Relaxed structures from a DFT study of vanadium on Mo's site beside a vacancy of S in free-standing monolayer 2H-MoS2

They can include metastable forms and reference structures, such as a clean host or a free molecule. Learned potentials proposed many of the starting structures, and made any amorphous part.

A slab (Mo35S71V, charge -2, net moment 1 μB), relaxed in HSE06:
107
Lattice="18.902 0 0 -9.451 16.3696 0 0 0 19" pbc="T T F"
S 0.005 1.759 7.914
S 3.158 1.826 7.926
S 15.753 1.831 7.931
S -1.583 4.541 7.921
S 1.588 4.556 7.912
S -7.864 15.445 7.907
S 7.86 15.435 7.899
S 6.304 1.82 7.993
S 9.452 1.819 8.011
S 12.602 1.82 7.995
S 4.729 4.55 7.986
S 7.877 4.545 8.01
S 11.028 4.545 8.011
S 14.177 4.547 7.991
S -3.151 7.273 7.984
S -0.001 7.291 7.963
S 3.152 7.279 7.981
S 6.3 7.274 8.002
S 9.452 7.271 8.01
S 12.604 7.272 8.004
S -4.721 10 7.997
S -1.576 10.009 7.988
S 1.574 10.01 7.987
S 4.72 10 7.994
S 7.872 9.998 7.995
S 11.03 9.998 7.996
S -6.289 12.723 7.972
S -3.145 12.731 7.992
S -0.001 12.735 7.996
S 3.142 12.731 7.99
S 6.284 12.719 7.969
S 9.45 12.723 7.966
S -4.717 15.459 7.973
S -1.572 15.461 7.999
S 1.572 15.461 7.999
S 4.716 15.459 7.973
V 9.426 16.315 9.35
Mo -1.527 2.725 9.43
Mo 1.537 2.748 9.414
Mo 3.139 0.021 9.482
Mo 6.295 -0.002 9.536
Mo 15.766 0.018 9.482
Mo 4.707 2.728 9.517
Mo 14.199 2.726 9.522
Mo -3.132 5.444 9.519
Mo 0.001 5.442 9.477
Mo 3.133 5.45 9.515
Mo 6.294 5.455 9.547
Mo 12.611 5.453 9.55
Mo -4.717 8.18 9.544
Mo -1.573 8.183 9.525
Mo 1.573 8.184 9.524
Mo 4.718 8.182 9.542
Mo 7.873 8.185 9.55
Mo -6.296 10.917 9.537
Mo -3.147 10.913 9.541
Mo -0.001 10.913 9.539
Mo 3.146 10.913 9.539
Mo 6.294 10.915 9.536
Mo 9.45 10.916 9.531
Mo -7.873 13.647 9.492
Mo -4.728 13.643 9.527
Mo -1.576 13.642 9.544
Mo 1.575 13.641 9.543
Mo 4.726 13.641 9.525
Mo 7.866 13.643 9.492
Mo 3.156 16.368 9.536
Mo 7.87 2.725 9.553
Mo 11.034 2.725 9.554
Mo 9.452 5.454 9.558
Mo 11.03 8.185 9.551
Mo 0 16.367 9.551
S 3.048 1.829 11.017
S 15.856 1.815 11.026
S -1.512 4.48 11.034
S 1.518 4.488 11.034
S 9.449 12.764 11.048
S -7.967 15.54 10.969
S 7.951 15.531 10.979
S 6.269 1.816 11.083
S 9.451 1.816 11.099
S 12.634 1.814 11.085
S 4.696 4.537 11.073
S 7.866 4.544 11.099
S 11.037 4.543 11.101
S 14.207 4.534 11.078
S 0 7.246 11.051
S -3.13 7.255 11.078
S 3.132 7.257 11.076
S 6.291 7.275 11.093
S 9.451 7.279 11.099
S 12.612 7.274 11.096
S -4.723 10.006 11.088
S -1.573 9.995 11.082
S 1.572 9.995 11.082
S 4.721 10.005 11.086
S 7.875 10.017 11.085
S 11.026 10.018 11.086
S -3.159 12.737 11.085
S 0 12.73 11.09
S 3.158 12.736 11.083
S -6.318 12.757 11.069
S 6.313 12.753 11.069
S -4.764 15.475 11.06
S -1.586 15.46 11.092
S 1.586 15.46 11.091
S 4.763 15.474 11.058

A slab (Mo35S71V, net moment 1 μB), relaxed in HSE06:
107
Lattice="18.902 0 0 -9.451 16.3696 0 0 0 19" pbc="T T F"
S 3.161 1.847 7.924
S 15.741 1.846 7.924
S -1.601 4.531 7.931
S 1.601 4.531 7.932
S -7.906 15.437 7.912
S 7.906 15.437 7.912
S 0 1.749 8.044
S 6.304 1.826 7.973
S 9.451 1.822 7.983
S 12.598 1.826 7.972
S 4.734 4.553 7.982
S 7.878 4.55 7.991
S 11.024 4.55 7.991
S 14.168 4.553 7.982
S -3.156 7.27 7.977
S 0 7.263 7.968
S 3.156 7.27 7.978
S 6.304 7.274 7.99
S 9.451 7.274 7.995
S 12.598 7.275 7.99
S -4.727 9.997 7.982
S -1.577 9.997 7.974
S 1.576 9.997 7.974
S 4.727 9.997 7.982
S 7.876 9.997 7.985
S 11.026 9.997 7.985
S -6.3 12.72 7.962
S -3.152 12.727 7.971
S 0 12.728 7.973
S 3.152 12.727 7.971
S 6.3 12.72 7.962
S 9.451 12.716 7.965
S -4.731 15.462 7.955
S -1.576 15.461 7.971
S 1.575 15.461 7.971
S 4.731 15.462 7.955
V 9.451 16.28 9.386
Mo 3.119 0.03 9.467
Mo 6.292 0.003 9.512
Mo 12.61 0.003 9.512
Mo 15.783 0.03 9.466
Mo 1.584 2.732 9.454
Mo 4.72 2.728 9.517
Mo 7.873 2.727 9.532
Mo 11.029 2.727 9.532
Mo 14.181 2.728 9.517
Mo 17.317 2.732 9.454
Mo -3.144 5.447 9.523
Mo 0 5.413 9.489
Mo 3.144 5.447 9.523
Mo 6.3 5.457 9.537
Mo 9.451 5.455 9.542
Mo 12.601 5.457 9.537
Mo -4.723 8.18 9.533
Mo -1.576 8.172 9.519
Mo 1.576 8.172 9.519
Mo 4.723 8.18 9.533
Mo 7.875 8.185 9.54
Mo 11.027 8.185 9.54
Mo -6.301 10.915 9.527
Mo -3.15 10.91 9.523
Mo 0 10.906 9.52
Mo 3.15 10.91 9.523
Mo 6.301 10.915 9.527
Mo 9.451 10.912 9.528
Mo -7.876 13.643 9.498
Mo -4.736 13.643 9.509
Mo -1.578 13.641 9.518
Mo 1.578 13.641 9.518
Mo 4.736 13.643 9.509
Mo 7.876 13.643 9.498
Mo 0 16.368 9.523
S 3.093 1.817 11.033
S 15.809 1.817 11.033
S -1.546 4.492 11.043
S 1.546 4.492 11.043
S 0 7.236 11.049
S -7.951 15.532 10.976
S -4.768 15.479 11.036
S 4.767 15.479 11.036
S 7.95 15.532 10.976
S 6.288 1.811 11.069
S 9.451 1.812 11.076
S 12.614 1.811 11.069
S 4.717 4.539 11.074
S 7.873 4.542 11.086
S 11.029 4.542 11.086
S 14.185 4.539 11.073
S -3.141 7.264 11.074
S 3.141 7.264 11.074
S 6.296 7.276 11.086
S 9.451 7.276 11.088
S 12.605 7.276 11.086
S -4.723 10.006 11.075
S -1.573 9.994 11.067
S 1.573 9.994 11.067
S 4.723 10.006 11.075
S 7.875 10.012 11.08
S 11.027 10.012 11.08
S -6.31 12.75 11.062
S -3.159 12.738 11.062
S 0 12.73 11.064
S 3.159 12.738 11.062
S 6.31 12.75 11.062
S 9.451 12.751 11.055
S -1.586 15.46 11.064
S 1.586 15.46 11.064

A slab (Mo35S71V, charge +1), relaxed in rev-vdW-DF2:
107
Lattice="19.0201 0 0 -9.5101 16.4719 0 0 0 19" pbc="T T F"
S 3.218 1.864 7.9
S 15.803 1.864 7.897
S -1.635 4.601 7.914
S 1.636 4.601 7.916
S -6.327 12.778 7.942
S 6.327 12.777 7.942
S 9.51 12.772 7.949
S -7.928 15.481 7.877
S 7.929 15.482 7.876
S -4.755 15.556 7.938
S 4.755 15.555 7.936
S 6.358 1.841 7.955
S 9.509 1.836 7.969
S 12.661 1.841 7.953
S 4.777 4.592 7.975
S 7.931 4.583 7.98
S 11.088 4.583 7.979
S 14.243 4.593 7.972
S -3.185 7.332 7.964
S 0 7.314 7.96
S 3.185 7.332 7.966
S 6.348 7.323 7.982
S 9.51 7.319 7.986
S 12.672 7.323 7.98
S -4.756 10.058 7.97
S -1.586 10.061 7.963
S 1.586 10.061 7.964
S 4.756 10.057 7.971
S 7.924 10.05 7.974
S 11.096 10.051 7.973
S -3.168 12.805 7.956
S 0 12.808 7.96
S 3.168 12.804 7.956
S -1.584 15.558 7.956
S 1.583 15.558 7.955
S 0 1.748 8.324
V 9.511 16.265 9.363
Mo 3.136 0.027 9.459
Mo 6.334 0.007 9.516
Mo 9.51 0 9.529
Mo 12.686 0.007 9.514
Mo 15.884 0.027 9.456
Mo 4.772 2.746 9.525
Mo 7.928 2.747 9.541
Mo 11.092 2.748 9.539
Mo 14.248 2.746 9.522
Mo 1.676 2.806 9.464
Mo 17.344 2.806 9.461
Mo 0 5.45 9.497
Mo -3.178 5.507 9.535
Mo 3.178 5.507 9.538
Mo 12.671 5.496 9.548
Mo -1.59 8.228 9.53
Mo 1.59 8.228 9.531
Mo 4.759 8.236 9.547
Mo 14.262 8.236 9.545
Mo -3.17 10.979 9.532
Mo 0 10.976 9.53
Mo 3.17 10.979 9.533
Mo 6.339 10.975 9.537
Mo 9.51 10.968 9.536
Mo 12.681 10.974 9.537
Mo -7.91 13.704 9.498
Mo -4.765 13.722 9.512
Mo -1.588 13.728 9.525
Mo 1.589 13.728 9.524
Mo 4.765 13.722 9.512
Mo 7.91 13.705 9.498
Mo 6.349 5.496 9.551
Mo 9.51 5.491 9.554
Mo 7.925 8.234 9.554
Mo 11.095 8.234 9.553
S -7.991 15.596 10.992
S 7.991 15.597 10.992
S 3.14 1.831 11.061
S 6.34 1.823 11.1
S 9.511 1.823 11.106
S 12.681 1.823 11.097
S 15.88 1.832 11.059
S -1.58 4.553 11.079
S 1.578 4.553 11.081
S 4.76 4.573 11.104
S 7.927 4.571 11.12
S 11.094 4.571 11.119
S 14.261 4.573 11.101
S -3.17 7.325 11.11
S -0.001 7.284 11.078
S 3.169 7.326 11.112
S 6.34 7.324 11.123
S 9.51 7.321 11.124
S 12.68 7.323 11.121
S -4.752 10.071 11.109
S -1.583 10.061 11.099
S 1.583 10.061 11.099
S 4.752 10.071 11.11
S 7.925 10.07 11.114
S 11.096 10.07 11.114
S -6.342 12.816 11.091
S -3.178 12.82 11.091
S 0 12.813 11.092
S 3.179 12.82 11.091
S 6.342 12.817 11.091
S 9.51 12.82 11.075
S -4.802 15.577 11.052
S -1.596 15.558 11.091
S 1.597 15.559 11.09
S 4.802 15.578 11.05

A slab (Mo35S71V, net moment 1 μB), relaxed in rev-vdW-DF2:
107
Lattice="19.0201 0 0 -9.5101 16.4719 0 0 0 19" pbc="T T F"
S 3.18 1.858 7.901
S 15.842 1.858 7.899
S -1.608 4.567 7.909
S 1.61 4.568 7.91
S 0 7.315 7.947
S -6.339 12.8 7.941
S 6.34 12.8 7.941
S 9.51 12.796 7.944
S -7.956 15.533 7.892
S 7.956 15.533 7.891
S -4.761 15.558 7.933
S 4.759 15.557 7.932
S 0 1.769 8.017
S 6.343 1.839 7.951
S 9.51 1.835 7.963
S 12.678 1.839 7.951
S 4.763 4.583 7.962
S 7.927 4.58 7.971
S 11.093 4.581 7.97
S 14.258 4.583 7.961
S -3.176 7.318 7.957
S 3.177 7.319 7.957
S 6.343 7.322 7.97
S 9.51 7.321 7.975
S 12.677 7.322 7.97
S -4.756 10.062 7.963
S -1.587 10.062 7.956
S 1.587 10.062 7.956
S 4.757 10.062 7.963
S 7.925 10.061 7.966
S 11.096 10.061 7.966
S -3.171 12.809 7.952
S 0 12.81 7.954
S 3.171 12.808 7.951
S -1.586 15.56 7.952
S 1.586 15.559 7.951
Mo -1.588 2.753 9.449
Mo 1.59 2.754 9.449
V 9.51 16.399 9.382
Mo 3.136 0.028 9.462
Mo 6.329 0.005 9.511
Mo 9.51 0 9.523
Mo 12.691 0.004 9.511
Mo 15.883 0.028 9.46
Mo 4.749 2.746 9.516
Mo 7.922 2.746 9.531
Mo 11.099 2.746 9.531
Mo 14.273 2.746 9.515
Mo -3.163 5.485 9.522
Mo 0 5.453 9.486
Mo 3.163 5.486 9.523
Mo 6.339 5.492 9.537
Mo 9.51 5.491 9.542
Mo 12.681 5.492 9.537
Mo -4.753 8.233 9.534
Mo -1.586 8.226 9.52
Mo 1.586 8.227 9.52
Mo 4.753 8.234 9.534
Mo 7.924 8.238 9.54
Mo 11.096 8.238 9.54
Mo -6.34 10.985 9.528
Mo -3.17 10.981 9.524
Mo 0 10.978 9.521
Mo 3.17 10.98 9.524
Mo 6.341 10.985 9.528
Mo 9.51 10.982 9.528
Mo -7.925 13.73 9.497
Mo -4.766 13.73 9.509
Mo -1.588 13.728 9.519
Mo 1.588 13.728 9.518
Mo 4.766 13.729 9.508
Mo 7.925 13.731 9.496
S 3.105 1.831 11.047
S 15.915 1.83 11.046
S -8.005 15.633 10.99
S 8.005 15.634 10.989
S 6.325 1.825 11.088
S 9.511 1.826 11.096
S 12.696 1.825 11.087
S -1.554 4.521 11.059
S 1.554 4.522 11.06
S 4.746 4.569 11.092
S 7.922 4.571 11.106
S 11.099 4.571 11.105
S 14.275 4.568 11.092
S -3.161 7.311 11.094
S 0 7.284 11.07
S 3.161 7.312 11.095
S 6.336 7.323 11.107
S 9.51 7.323 11.109
S 12.685 7.322 11.106
S -4.753 10.071 11.097
S -1.583 10.06 11.089
S 1.583 10.06 11.089
S 4.753 10.071 11.097
S 7.925 10.076 11.101
S 11.096 10.076 11.101
S -6.35 12.831 11.083
S -3.18 12.82 11.083
S 0 12.813 11.085
S 3.179 12.82 11.083
S 6.351 12.832 11.083
S 9.51 12.833 11.075
S -4.801 15.578 11.055
S -1.597 15.559 11.084
S 1.597 15.559 11.084
S 4.801 15.578 11.053

A slab (Mo35S71V, charge -1), relaxed in rev-vdW-DF2:
107
Lattice="19.0201 0 0 -9.5101 16.4719 0 0 0 19" pbc="T T F"
S 0 1.772 7.883
S 3.156 1.851 7.908
S 15.864 1.851 7.908
S -1.593 4.552 7.909
S 1.593 4.552 7.909
S 0 7.324 7.945
S -7.972 15.562 7.912
S -4.761 15.558 7.943
S 4.761 15.558 7.943
S 7.972 15.562 7.912
S 6.335 1.836 7.964
S 9.51 1.834 7.977
S 12.685 1.836 7.964
S 4.755 4.577 7.964
S 7.924 4.576 7.982
S 11.096 4.576 7.982
S 14.265 4.577 7.964
S -3.172 7.315 7.962
S 3.172 7.315 7.962
S 6.34 7.32 7.98
S 9.51 7.32 7.986
S 12.68 7.32 7.98
S -4.757 10.064 7.973
S -1.587 10.067 7.963
S 1.587 10.067 7.963
S 4.757 10.064 7.973
S 7.925 10.065 7.977
S 11.095 10.065 7.977
S -6.345 12.811 7.955
S -3.172 12.811 7.963
S 0 12.813 7.965
S 3.172 12.811 7.964
S 6.345 12.812 7.955
S 9.51 12.806 7.954
S -1.586 15.56 7.965
S 1.586 15.56 7.965
V 0 0.023 9.399
Mo -1.524 2.718 9.437
Mo 1.525 2.718 9.437
Mo 3.136 0.025 9.473
Mo 6.326 0.002 9.523
Mo 9.51 -0.001 9.536
Mo 12.694 0.002 9.523
Mo 15.884 0.024 9.473
Mo 4.73 2.744 9.517
Mo 7.917 2.742 9.543
Mo 11.104 2.742 9.543
Mo 14.29 2.744 9.517
Mo -3.153 5.472 9.518
Mo 0 5.461 9.48
Mo 3.153 5.472 9.518
Mo 6.332 5.488 9.544
Mo 12.688 5.488 9.544
Mo -4.748 8.231 9.54
Mo -1.583 8.228 9.523
Mo 1.583 8.228 9.523
Mo 4.748 8.231 9.54
Mo 7.922 8.238 9.55
Mo 11.098 8.238 9.55
Mo -6.34 10.99 9.537
Mo -3.17 10.982 9.533
Mo 0 10.98 9.53
Mo 3.17 10.982 9.534
Mo 6.34 10.99 9.538
Mo 9.51 10.988 9.538
Mo -7.935 13.743 9.507
Mo -4.766 13.733 9.52
Mo -1.588 13.728 9.53
Mo 1.588 13.728 9.531
Mo 4.766 13.733 9.521
Mo 7.935 13.743 9.507
Mo 9.51 5.489 9.552
S 3.067 1.827 11.045
S 15.953 1.827 11.045
S -8.016 15.66 10.996
S 8.017 15.66 10.997
S 6.308 1.826 11.095
S 9.51 1.826 11.107
S 12.712 1.826 11.095
S -1.528 4.497 11.051
S 1.528 4.498 11.051
S 4.729 4.562 11.095
S 7.916 4.57 11.113
S 11.104 4.57 11.113
S 14.291 4.562 11.096
S -3.152 7.298 11.095
S 0 7.284 11.071
S 3.152 7.298 11.095
S 6.33 7.319 11.112
S 9.51 7.323 11.117
S 12.69 7.319 11.112
S -4.752 10.07 11.104
S -1.583 10.058 11.095
S 1.583 10.058 11.095
S 4.752 10.07 11.104
S 7.924 10.079 11.109
S 11.097 10.079 11.109
S -6.356 12.841 11.091
S -3.18 12.82 11.094
S 0 12.812 11.096
S 3.18 12.82 11.094
S 6.356 12.841 11.092
S 9.51 12.841 11.088
S -4.802 15.578 11.068
S -1.598 15.559 11.096
S 1.598 15.559 11.096
S 4.802 15.578 11.069

A slab (Mo35S71V, charge -2, net moment 1 μB), relaxed in rev-vdW-DF2:
107
Lattice="19.0201 0 0 -9.5101 16.4719 0 0 0 19" pbc="T T F"
S 0.002 1.768 7.877
S 3.149 1.847 7.918
S 15.874 1.849 7.92
S -1.591 4.567 7.907
S 1.594 4.574 7.9
S 0 7.343 7.938
S -6.333 12.803 7.949
S 6.332 12.802 7.948
S 9.51 12.797 7.941
S -7.939 15.544 7.891
S 7.936 15.54 7.888
S -4.756 15.558 7.946
S 4.754 15.558 7.946
S 6.331 1.834 7.975
S 9.511 1.833 7.992
S 12.691 1.834 7.976
S 4.751 4.575 7.971
S 7.923 4.572 7.994
S 11.1 4.571 7.995
S 14.271 4.574 7.974
S -3.169 7.317 7.966
S 3.171 7.321 7.963
S 6.337 7.316 7.985
S 9.511 7.313 7.993
S 12.685 7.314 7.987
S -4.752 10.062 7.975
S -1.586 10.075 7.965
S 1.585 10.076 7.964
S 4.752 10.063 7.973
S 7.921 10.057 7.975
S 11.1 10.057 7.976
S -3.167 12.813 7.968
S 0 12.818 7.972
S 3.166 12.813 7.967
S -1.585 15.562 7.976
S 1.584 15.562 7.976
Mo -1.492 2.753 9.44
Mo 1.497 2.765 9.433
V 9.502 16.44 9.35
Mo 3.14 0.012 9.476
Mo 6.326 -0.002 9.533
Mo 15.88 0.011 9.475
Mo 4.723 2.744 9.521
Mo 14.299 2.742 9.524
Mo -3.146 5.478 9.523
Mo 0.002 5.486 9.475
Mo 3.148 5.481 9.519
Mo -4.744 8.232 9.545
Mo -1.581 8.238 9.524
Mo 1.582 8.238 9.522
Mo 4.746 8.233 9.543
Mo -6.336 10.986 9.536
Mo -3.168 10.984 9.537
Mo 0 10.985 9.534
Mo 3.168 10.984 9.536
Mo 6.336 10.986 9.535
Mo 9.51 10.983 9.53
Mo -7.927 13.733 9.491
Mo -4.761 13.732 9.522
Mo -1.587 13.729 9.539
Mo 1.586 13.729 9.539
Mo 4.76 13.731 9.521
Mo 7.925 13.732 9.49
Mo 0 16.47 9.55
Mo 3.184 16.47 9.534
Mo 7.914 2.739 9.555
Mo 11.107 2.739 9.556
Mo 6.327 5.486 9.551
Mo 9.511 5.485 9.562
Mo 12.695 5.485 9.553
Mo 7.921 8.234 9.552
Mo 11.1 8.234 9.553
S 3.041 1.835 11.035
S 15.98 1.829 11.039
S -8.027 15.643 10.983
S 8.021 15.641 10.987
S 6.299 1.824 11.104
S 9.51 1.825 11.119
S 12.721 1.822 11.106
S -1.509 4.516 11.064
S 1.514 4.52 11.064
S 4.719 4.562 11.098
S 7.913 4.569 11.122
S 11.108 4.569 11.123
S 14.303 4.56 11.102
S -3.146 7.303 11.099
S 0.001 7.299 11.071
S 3.148 7.304 11.097
S 6.327 7.319 11.116
S 9.51 7.323 11.121
S 12.694 7.319 11.117
S -4.751 10.071 11.106
S -1.582 10.063 11.099
S 1.583 10.063 11.098
S 4.751 10.071 11.105
S 7.924 10.079 11.105
S 11.096 10.079 11.106
S -6.357 12.839 11.087
S -3.181 12.82 11.1
S 0 12.813 11.105
S 3.181 12.82 11.099
S 6.356 12.838 11.087
S 9.509 12.84 11.069
S -4.805 15.574 11.074
S -1.599 15.558 11.108
S 1.599 15.558 11.108
S 4.804 15.573 11.074
